Relaxed point defects in CdGa4SeSb4 (Cm)

Each is one defect in a periodic cell, named by the atoms that it adds and removes. Nearby atoms may have rearranged, and its site needn't be the most stable one. Unless it was free, the lattice is the bulk crystal's, which may come from another functional.

One interstitial Cd atom (Cd11Ga40Sb40Se10, charge +2), relaxed in r2SCAN:
101
Lattice="-14.3639 0 -0.0378 1.9841 10.8253 9.2851 -1.9841 10.8253 -9.2851" pbc="T T T"
Cd -2.052 10.713 -9.151
Se -8.438 10.805 -7.672
Ga -5.935 10.806 -7.425
Ga -13.041 12.986 -7.37
Sb -5.23 8.647 -6.083
Sb -12.38 10.792 -6.083
Sb -5.26 12.986 -6.085
Ga -9.767 6.513 -5.578
Ga -2.615 8.677 -5.547
Ga -9.758 10.83 -5.542
Ga -9.76 15.163 -5.545
Ga -2.684 12.99 -5.438
Sb -1.966 6.502 -4.188
Sb -9.081 8.66 -4.201
Sb -1.92 10.817 -4.158
Sb -9.099 12.999 -4.188
Sb -1.923 15.166 -4.159
Ga -13.73 6.672 -3.839
Ga -13.662 10.855 -3.758
Ga -13.664 15.134 -3.76
Ga -6.465 8.672 -3.739
Ga -6.483 12.989 -3.734
Sb -13.039 4.422 -2.502
Sb -5.875 6.505 -2.365
Sb -13.043 8.706 -2.352
Sb -5.872 10.831 -2.359
Sb -13.044 12.997 -2.369
Sb -5.87 15.152 -2.364
Sb -13.045 17.283 -2.354
Ga -10.414 4.376 -1.956
Ga -3.31 6.506 -1.883
Ga -10.461 8.659 -1.929
Ga -3.306 10.816 -1.878
Ga -10.472 12.988 -1.905
Ga -3.306 15.141 -1.877
Ga -10.463 17.309 -1.924
Ga -3.315 19.454 -1.884
Cd -12.6 2.172 -0.846
Sb -9.774 2.158 -0.507
Sb -2.753 4.325 -0.486
Sb -9.899 6.508 -0.488
Sb -2.735 8.656 -0.465
Sb -9.901 10.814 -0.503
Sb -2.729 12.979 -0.471
Sb -9.899 15.157 -0.498
Sb -2.74 17.305 -0.465
Sb -9.897 19.459 -0.487
Cd -6.962 2.17 0.135
Cd -0.066 4.438 0.132
Cd -7.177 6.503 0.09
Cd -0.028 8.676 0.129
Cd -7.182 10.824 0.096
Cd -0.015 12.989 0.114
Cd -7.179 15.156 0.092
Cd -0.031 17.3 0.126
Cd -7.175 19.478 0.095
Se -6.452 4.35 1.614
Se -13.631 6.516 1.592
Se -6.467 8.656 1.596
Se -13.643 10.828 1.579
Se -6.454 12.988 1.586
Se -13.644 15.145 1.576
Se -6.464 17.318 1.593
Se -13.635 19.453 1.592
Se -13.643 2.157 1.691
Ga -11.137 6.492 1.821
Ga -3.972 8.661 1.847
Ga -11.153 10.817 1.798
Ga -3.961 12.986 1.844
Ga -11.155 15.159 1.803
Ga -3.971 17.312 1.85
Ga -11.139 19.485 1.82
Ga -3.949 4.341 1.859
Sb -10.397 12.989 3.12
Sb -10.398 4.36 3.199
Sb -3.245 6.504 3.199
Sb -10.414 8.667 3.167
Sb -3.234 10.824 3.191
Sb -3.233 15.15 3.192
Sb -10.412 17.313 3.166
Ga -0.63 6.477 3.736
Ga -7.786 8.651 3.712
Ga -0.613 10.828 3.719
Ga -7.78 13 3.693
Ga -0.611 15.152 3.719
Sb -7.085 10.829 5.041
Sb -7.087 15.166 5.046
Sb -7.101 6.506 5.087
Sb 0.018 8.655 5.096
Sb 0.052 12.99 5.097
Ga -11.749 8.492 5.448
Ga -11.685 12.991 5.417
Ga -4.483 6.483 5.544
Ga -4.474 10.804 5.53
Ga -4.475 15.177 5.532
Sb -11.053 10.741 6.791
Sb -3.896 8.652 6.922
Sb -3.884 12.993 6.886
Ga -8.427 10.766 7.33
Ga -1.306 12.981 7.39
Sb -0.77 10.811 8.799

Sb in place of one Se atom (Cd10Ga40Sb41Se9, charge -1), relaxed in r2SCAN:
100
Lattice="-14.3639 0 -0.0378 1.9841 10.8253 9.2851 -1.9841 10.8253 -9.2851" pbc="T T T"
Cd -16.317 10.828 -9.228
Sb -8.479 10.831 -7.767
Ga -13.115 8.678 -7.462
Ga -5.916 10.824 -7.456
Ga -13.116 12.979 -7.463
Sb -5.187 8.673 -6.092
Sb -12.418 10.83 -6.072
Sb -5.193 12.979 -6.096
Ga -9.768 6.511 -5.566
Ga -9.766 15.159 -5.56
Ga -2.586 8.655 -5.54
Ga -9.789 10.837 -5.542
Ga -2.59 13.007 -5.543
Sb -1.905 6.5 -4.177
Sb -9.111 8.672 -4.173
Sb -1.934 10.833 -4.171
Sb -9.111 12.999 -4.167
Sb -1.906 15.163 -4.181
Ga -13.653 6.507 -3.768
Ga -6.477 8.667 -3.764
Ga -13.686 10.833 -3.758
Ga -6.477 12.995 -3.764
Ga -13.654 15.157 -3.768
Sb -13.064 4.344 -2.396
Sb -5.865 6.505 -2.379
Sb -13.047 8.671 -2.379
Sb -5.879 10.832 -2.372
Sb -13.049 12.997 -2.379
Sb -5.865 15.16 -2.38
Sb -13.062 17.32 -2.394
Ga -10.499 4.328 -1.924
Ga -3.293 6.49 -1.894
Ga -10.47 8.637 -1.894
Ga -3.31 10.822 -1.89
Ga -10.473 13.009 -1.892
Ga -3.292 15.155 -1.897
Ga -10.497 17.321 -1.918
Sb -9.913 2.189 -0.509
Sb -2.728 4.317 -0.487
Sb -9.91 6.478 -0.483
Sb -2.727 8.659 -0.476
Sb -9.916 10.823 -0.49
Sb -2.727 12.987 -0.477
Sb -9.911 15.169 -0.481
Sb -2.729 17.329 -0.488
Sb -9.907 19.462 -0.505
Cd -7.188 2.233 0.08
Cd -0.007 4.327 0.108
Cd -7.181 6.52 0.083
Cd -0.004 8.661 0.111
Cd -7.191 10.827 0.083
Cd -0.005 12.998 0.111
Cd -7.181 15.138 0.082
Cd -0.009 17.33 0.108
Cd -7.182 19.429 0.079
Se -13.636 2.168 1.582
Se -6.451 4.391 1.604
Se -13.636 6.492 1.576
Se -6.457 8.674 1.602
Se -13.637 10.827 1.575
Se -6.458 12.977 1.599
Se -13.64 15.162 1.579
Se -6.45 17.263 1.603
Se -13.635 19.485 1.583
Ga -3.953 4.312 1.836
Ga -11.136 6.482 1.835
Ga -3.956 8.664 1.845
Ga -11.136 10.828 1.831
Ga -3.956 12.99 1.844
Ga -11.14 15.172 1.835
Ga -3.951 17.341 1.836
Sb -10.411 4.322 3.182
Sb -3.225 6.484 3.168
Sb -10.416 8.658 3.178
Sb -3.232 10.828 3.2
Sb -10.416 12.999 3.179
Sb -3.227 15.17 3.171
Sb -10.414 17.334 3.18
Ga -0.605 6.5 3.733
Ga -7.788 8.668 3.725
Ga -0.605 10.83 3.731
Ga -7.788 12.997 3.723
Ga -0.607 15.161 3.738
Sb -7.111 6.502 5.089
Sb 0.071 8.667 5.099
Sb -7.103 10.834 5.084
Sb 0.07 12.993 5.102
Sb -7.114 15.169 5.085
Ga -4.476 6.494 5.505
Ga -11.67 8.669 5.52
Ga -4.481 10.831 5.549
Ga -11.67 12.991 5.52
Ga -4.479 15.167 5.509
Sb -3.893 8.639 6.896
Sb -11.032 10.831 6.892
Sb -3.894 13.024 6.899
Ga -1.319 8.674 7.383
Ga -8.463 10.823 7.381
Ga -1.32 12.971 7.387
Sb -0.691 10.822 8.8
